Relaxed crystal structures

Li3Cu2W4O16 (P1), relaxed in r2SCAN+U:
{"group": "P1", "cell": {"a": 5.739, "b": 6.638, "c": 7.994, "alpha": 72.12, "beta": 80.89, "gamma": 71.96}, "sites": [["Li", "1a", 0, 0, 0], ["Li", "1a", 0.1346, 0.7025, 0.7402], ["Li", "1a", 0.4965, 0.4833, 0.4868], ["Cu", "1a", 0.0638, 0.8473, 0.3645], ["Cu", "1a", 0.5688, 0.3538, 0.8742], ["W", "1a", 0.0566, 0.3957, 0.1598], ["W", "1a", 0.0744, 0.3011, 0.5775], ["W", "1a", 0.5529, 0.9017, 0.658], ["W", "1a", 0.5871, 0.8032, 0.0818], ["O", "1a", 0.0495, 0.118, 0.1844], ["O", "1a", 0.1017, 0.5776, 0.5543], ["O", "1a", 0.2025, 0.9879, 0.5903], ["O", "1a", 0.2397, 0.4475, 0.9507], ["O", "1a", 0.2712, 0.3456, 0.3207], ["O", "1a", 0.3529, 0.8636, 0.9301], ["O", "1a", 0.4159, 0.7544, 0.2894], ["O", "1a", 0.4227, 0.209, 0.6529], ["O", "1a", 0.5233, 0.6114, 0.6934], ["O", "1a", 0.6094, 0.0893, 0.0414], ["O", "1a", 0.7213, 0.4992, 0.0761], ["O", "1a", 0.7238, 0.9335, 0.4548], ["O", "1a", 0.7881, 0.8385, 0.8078], ["O", "1a", 0.8434, 0.363, 0.4257], ["O", "1a", 0.894, 0.2586, 0.7888], ["O", "1a", 0.9298, 0.7173, 0.1532]]}

Ba2CuSi2O7 (P-421m), relaxed in r2SCAN+U:
{"group": "P-42_1m", "cell": {"a": 8.322, "c": 5.292}, "sites": [["Ba", "4e", 0.1669, 0.6669, 0.4917], ["Cu", "2a", 0, 0, 0], ["Si", "4e", 0.3656, 0.8656, 0.0253], ["O", "2c", 0, 0.5, 0.8708], ["O", "4e", 0.3656, 0.8656, 0.7225], ["O", "8f", 0.0787, 0.1974, 0.8436]]}

Ba2ZnSi2O7 (P-421m), relaxed in r2SCAN+U:
{"group": "P-42_1m", "cell": {"a": 8.197, "c": 5.431}, "sites": [["Ba", "4e", 0.1651, 0.6651, 0.4908], ["Zn", "2a", 0, 0, 0], ["Si", "4e", 0.3629, 0.8629, 0.0414], ["O", "2c", 0, 0.5, 0.8638], ["O", "4e", 0.3598, 0.8598, 0.7463], ["O", "8f", 0.0784, 0.1946, 0.8227]]}

Ba2ZnSi2O7 (C2/c), relaxed in r2SCAN+U:
{"group": "C2/c", "cell": {"a": 8.44, "b": 10.741, "c": 8.448, "beta": 111.07}, "sites": [["Ba", "8f", 0.2263, 0.0424, 0.4738], ["Zn", "4e", 0.5, 0.2416, 0.25], ["Si", "8f", 0.1141, 0.2817, 0.1372], ["O", "4e", 0, 0.3333, 0.25], ["O", "8f", 0.301, 0.3427, 0.2351], ["O", "8f", 0.0286, 0.3525, 0.9555], ["O", "8f", 0.1093, 0.1323, 0.1322]]}

Ag2CuFeO4 (P2/m), relaxed in r2SCAN+U:
{"group": "P2/m", "cell": {"a": 5.187, "b": 3.01, "c": 6.427, "beta": 105.42}, "sites": [["Ag", "1a", 0, 0, 0], ["Ag", "1e", 0.5, 0.5, 0], ["Cu", "1f", 0, 0.5, 0.5], ["Fe", "1g", 0.5, 0, 0.5], ["O", "2m", 0.1084, 0, 0.3345], ["O", "2n", 0.3867, 0.5, 0.6658]]}

Ag2CuGaO4 (P2/m), relaxed in r2SCAN+U:
{"group": "P2/m", "cell": {"a": 5.143, "b": 2.979, "c": 6.414, "beta": 105.55}, "sites": [["Ag", "1a", 0, 0, 0], ["Ag", "1e", 0.5, 0.5, 0], ["Cu", "1f", 0, 0.5, 0.5], ["Ga", "1g", 0.5, 0, 0.5], ["O", "2m", 0.1148, 0, 0.3364], ["O", "2n", 0.3904, 0.5, 0.6633]]}

Na2CuGaO4 (P2/m), relaxed in r2SCAN+U:
{"group": "P2/m", "cell": {"a": 5.146, "b": 2.977, "c": 5.558, "beta": 108.01}, "sites": [["Na", "1a", 0, 0, 0], ["Na", "1e", 0.5, 0.5, 0], ["Cu", "1f", 0, 0.5, 0.5], ["Ga", "1g", 0.5, 0, 0.5], ["O", "2m", 0.7637, 0, 0.3014], ["O", "2n", 0.2694, 0.5, 0.2998]]}
